Relaxed structures: AgGaSe2O8

In AgGaSe2O8, one Se atom in 8 was replaced by S or V. All runs used one cell of 48 atoms, in which the atoms and the lattice relaxed.

AgGaSe2O8 (C2/m), relaxed in r2SCAN+D3(BJ):
{"group": "C2/m", "cell": {"a": 8.067, "b": 5.395, "c": 7.169, "beta": 94.03}, "sites": [["Ag", "2a", 0, 0, 0], ["Ga", "2c", 0, 0, 0.5], ["O", "4i", 0.2041, 0.5, 0.0782], ["O", "4i", 0.2385, 0, 0.5335], ["O", "8j", 0.008, 0.2515, 0.2983], ["Se", "4i", 0.1291, 0.5, 0.2802]]}

S substituting for Se in AgGaSe2O8 (C2/m), 1 in 8, relaxed in r2SCAN:
48
Lattice="0.0805 5.3701 7.2711 0.0805 -5.3701 7.2711 8.1102 -5.3701 0.2481" pbc="T T T"
O 3.951 -4.017 2.301
O 8.011 -6.722 2.409
O 8.011 -4.018 2.409
O 3.877 -1.211 2.389
O 2.005 0 3.323
O 5.994 -2.671 3.543
Ga 0.077 0 3.601
Ga 4.087 -2.655 3.763
O 2.18 -2.685 3.952
O 6.256 -5.37 4.059
O 0.198 -1.334 5.068
O 0.198 1.334 5.068
O 4.235 -4.036 5.194
Se 1.153 -2.691 5.24
O 4.235 -1.341 5.242
Se 1.153 2.691 5.24
Se 5.226 -5.37 5.348
Se 5.22 0 5.391
O 1.79 -2.72 6.72
O 1.79 2.72 6.72
O 5.876 -5.37 6.821
O 5.902 0 6.846
Ag 0.181 -5.37 7.268
Ag 0.084 0 7.26
Ag 4.11 -7.988 7.418
Ag 4.11 -2.753 7.418
O 2.412 0 7.939
O 6.442 -8.04 8.058
O 6.442 -2.701 8.058
O 2.507 -5.37 8.167
Se 3.06 0 9.413
Se 7.104 -8.052 9.525
S 3.081 -5.37 9.491
Se 7.104 -2.688 9.525
O 4.032 -1.353 9.572
O 8.095 -6.72 9.689
O 3.957 -4.159 9.66
O 8.095 -4.02 9.689
O 2.028 0 10.702
O 6.075 -2.699 10.814
Ga 4.168 -2.715 11.034
Ga 8.218 -5.37 11.139
O 2.261 -2.685 11.223
O 6.305 -5.37 11.349
O 0.237 -1.353 12.341
O 0.237 1.353 12.341
O 4.315 -4.029 12.513
O 4.315 -1.334 12.465

S substituting for Se in AgGaSe2O8 (C2/m), 1 in 8, relaxed in PBEsol:
48
Lattice="-0.0828 5.3843 7.2842 -0.0828 -5.3843 7.2842 8.1819 -5.3843 0.0657" pbc="T T T"
O 7.97 -6.734 2.227
O 3.877 -4.021 2.213
O 7.97 -4.034 2.227
O 3.794 -1.215 2.306
O 1.932 0 3.302
O 5.96 -2.677 3.44
Ga -0.006 0 3.608
Ga 4.041 -2.662 3.679
O 6.233 -5.384 3.906
O 2.122 -2.692 3.892
O 4.216 -4.041 5.116
O 0.143 -1.333 5.079
O 0.143 1.333 5.079
Se 5.227 -5.384 5.23
Se 1.118 -2.699 5.213
O 4.225 -1.349 5.163
Se 1.118 2.699 5.213
Se 5.232 0 5.267
O 5.919 -5.384 6.698
O 1.794 -2.727 6.69
O 5.966 0 6.712
O 1.794 2.727 6.69
Ag 3.983 -8.035 7.326
Ag 0.024 -5.384 7.291
Ag 3.983 -2.734 7.326
Ag -0.076 0 7.274
O 6.173 -8.063 7.938
O 6.173 -2.706 7.938
O 2.117 0 7.907
O 2.213 -5.384 8.134
Se 6.88 -8.074 9.398
Se 6.88 -2.695 9.398
Se 2.804 0 9.378
O 7.892 -6.734 9.518
S 2.822 -5.384 9.452
O 7.892 -4.035 9.518
O 3.795 -1.363 9.497
O 3.712 -4.169 9.591
O 5.877 -2.707 10.724
O 1.794 0 10.7
Ga 8.044 -5.384 10.974
Ga 3.958 -2.723 10.963
O 6.12 -5.384 11.199
O 2.039 -2.692 11.176
O 4.142 -4.036 12.447
O 0.021 -1.35 12.368
O 4.133 -1.343 12.4
O 0.021 1.35 12.368

S substituting for Se in AgGaSe2O8 (C2/m), 1 in 8, relaxed in r2SCAN+D3(BJ):
48
Lattice="0.1813 5.3637 7.1643 0.1813 -5.3637 7.1643 8.0315 -5.3637 0.3578" pbc="T T T"
O 3.998 -4.01 2.302
O 3.926 -1.21 2.387
O 8.018 -6.713 2.465
O 8.018 -4.015 2.465
O 2.054 0 3.312
Ga 0.127 0 3.548
O 6.004 -2.668 3.586
Ga 4.098 -2.652 3.764
O 2.192 -2.681 3.91
O 6.229 -5.364 4.074
O 0.213 -1.331 5.014
O 0.213 1.331 5.014
O 4.21 -4.03 5.197
Se 1.165 -2.687 5.198
O 4.207 -1.341 5.243
Se 1.165 2.687 5.198
Se 5.198 -5.364 5.362
Se 5.188 0 5.407
O 1.794 -2.714 6.679
O 1.794 2.714 6.679
O 5.837 -5.364 6.838
O 5.854 0 6.868
Ag 0.277 -5.364 7.159
Ag 0.184 0 7.154
Ag 4.173 -7.974 7.366
Ag 4.173 -2.753 7.366
O 2.574 0 7.819
O 6.566 -8.028 7.992
O 2.666 -5.364 8.049
O 6.566 -2.7 7.992
Se 3.212 0 9.295
S 3.233 -5.364 9.375
Se 7.216 -8.042 9.462
Se 7.216 -2.686 9.462
O 4.18 -1.353 9.467
O 8.204 -6.71 9.641
O 4.108 -4.153 9.551
O 8.204 -4.017 9.641
O 2.179 0 10.583
O 6.185 -2.696 10.75
Ga 4.28 -2.711 10.928
Ga 8.291 -5.364 11.09
O 2.373 -2.683 11.074
O 6.379 -5.364 11.263
O 0.354 -1.351 12.182
O 0.354 1.351 12.182
O 4.389 -4.023 12.407
O 4.391 -1.334 12.361

V substituting for Se in AgGaSe2O8 (C2/m), 1 in 8, spin-polarized, relaxed in r2SCAN:
48
Lattice="-0.0798 5.4434 7.1409 -0.0798 -5.4434 7.1409 8.21 -5.4434 0.0734" pbc="T T T"
O 3.886 -1.445 2.138
O 7.98 -6.818 2.195
O 3.896 -4.119 2.161
O 7.98 -4.069 2.195
O 1.796 0 3.263
O 6.012 -2.735 3.394
Ga 4.068 -2.69 3.546
Ga -0.025 0 3.595
O 6.264 -5.443 3.874
O 2.141 -2.71 3.866
O 4.226 -4.096 4.987
O 0.1 -1.405 5.024
O 0.1 1.405 5.024
Se 5.201 -5.443 5.135
O 4.274 -1.35 5.069
Se 1.123 -2.718 5.156
Se 5.25 0 5.188
Se 1.123 2.718 5.156
O 5.834 -5.443 6.622
O 1.794 -2.705 6.624
O 5.965 0 6.642
O 1.794 2.705 6.624
Ag 4.029 -8.041 7.214
Ag -0.038 -5.443 7.158
Ag 8.08 -5.443 7.228
Ag 4.029 -2.846 7.214
O 2.07 -5.443 7.658
O 2.122 0 7.722
O 6.274 -8.127 7.758
O 6.274 -2.76 7.758
V 2.822 -5.443 9.134
Se 6.936 -8.158 9.232
Se 6.936 -2.728 9.232
Se 2.821 0 9.175
O 3.806 -3.998 9.279
O 3.817 -1.324 9.302
O 7.937 -6.827 9.379
O 7.937 -4.06 9.379
O 5.932 -2.709 10.535
O 1.809 0 10.482
Ga 3.988 -2.753 10.687
Ga -0.101 0 10.728
O 6.187 -5.443 11.027
O 2.061 -2.734 11.007
O 4.147 -1.348 12.128
O 4.194 -4.094 12.21
O 0.072 -1.365 12.173
O 0.072 1.365 12.173

V substituting for Se in AgGaSe2O8 (C2/m), 1 in 8, spin-polarized, relaxed in PBEsol:
48
Lattice="-0.1773 5.4527 7.1283 -0.1773 -5.4527 7.1283 8.2805 -5.4527 -0.038" pbc="T T T"
O 7.994 -6.83 2.079
O 3.859 -4.121 2.094
O 7.994 -4.076 2.079
O 3.857 -1.447 2.075
O 1.763 0 3.234
O 6.014 -2.743 3.328
Ga 4.058 -2.692 3.484
Ga -0.06 0 3.592
O 6.282 -5.453 3.762
O 2.116 -2.717 3.807
O 4.239 -4.097 4.936
O 0.082 -1.395 5.035
O 4.27 -1.357 5.007
O 0.082 1.395 5.035
Se 5.234 -5.453 5.05
Se 1.112 -2.726 5.123
Se 5.262 0 5.099
Se 1.112 2.726 5.123
O 5.899 -5.453 6.538
O 1.813 -2.727 6.592
O 5.996 0 6.558
O 1.813 2.727 6.592
Ag -0.148 -5.453 7.136
Ag 8.057 -5.453 7.103
Ag 3.962 -8.028 7.152
Ag 3.962 -2.877 7.152
O 1.909 -5.453 7.625
O 6.129 -8.158 7.652
O 6.129 -2.747 7.652
O 1.939 0 7.674
Se 6.824 -8.177 9.126
V 2.687 -5.453 9.085
Se 6.824 -2.728 9.126
Se 2.669 0 9.128
O 7.834 -6.827 9.229
O 7.834 -4.078 9.229
O 3.68 -4.006 9.203
O 3.682 -1.331 9.223
O 5.836 -2.71 10.456
O 1.669 0 10.46
Ga 3.88 -2.761 10.612
Ga -0.255 0 10.704
O 6.091 -5.453 10.901
O 1.939 -2.736 10.935
O 4.092 -4.096 12.136
O -0.069 -1.37 12.148
O 4.061 -1.356 12.065
O -0.069 1.37 12.148

V substituting for Se in AgGaSe2O8 (C2/m), 1 in 8, spin-polarized, relaxed in r2SCAN+D3(BJ):
48
Lattice="0.027 5.4396 7.0281 0.027 -5.4396 7.0281 8.115 -5.4396 0.1939" pbc="T T T"
O 3.925 -1.452 2.13
O 3.947 -4.116 2.164
O 7.979 -6.812 2.267
O 7.979 -4.067 2.267
O 1.854 0 3.252
O 6.01 -2.729 3.441
Ga 0.027 0 3.544
Ga 4.072 -2.691 3.551
O 2.149 -2.704 3.827
O 6.223 -5.44 3.897
O 4.187 -4.092 4.989
O 0.112 -1.401 4.97
O 0.112 1.401 4.97
Se 1.13 -2.715 5.116
O 4.242 -1.353 5.084
Se 1.13 2.715 5.116
Se 5.157 -5.44 5.155
Se 5.215 0 5.214
O 5.772 -5.44 6.646
O 1.786 -2.705 6.588
O 1.786 2.705 6.588
O 5.921 0 6.67
Ag 0.084 -5.44 7.055
Ag 4.097 -8.075 7.153
Ag 8.089 -5.44 7.235
Ag 4.097 -2.804 7.153
O 2.228 -5.44 7.528
O 2.302 0 7.587
O 6.407 -8.125 7.688
O 6.407 -2.754 7.688
V 2.977 -5.44 9.002
Se 2.98 0 9.046
Se 7.046 -8.153 9.168
O 3.952 -3.988 9.158
Se 7.046 -2.727 9.168
O 3.974 -1.323 9.192
O 8.041 -6.82 9.33
O 8.041 -4.06 9.33
O 1.967 0 10.351
O 6.037 -2.711 10.469
Ga 4.099 -2.749 10.579
Ga 0.058 0 10.558
O 6.25 -5.44 10.936
O 2.176 -2.736 10.855
O 0.192 -1.363 12.003
O 4.214 -1.348 12.017
O 0.192 1.363 12.003
O 4.269 -4.086 12.112
